Relaxed crystal structures

Zr2ZnAs (Amm2), relaxed in r2SCAN:
{"group": "Amm2", "cell": {"a": 3.84, "b": 3.796, "c": 10.206}, "sites": [["Zr", "2a", 0, 0, 0.143], ["Zr", "2b", 0.5, 0, 0.8488], ["Zn", "2a", 0, 0, 0.4097], ["As", "2b", 0.5, 0, 0.573]]}
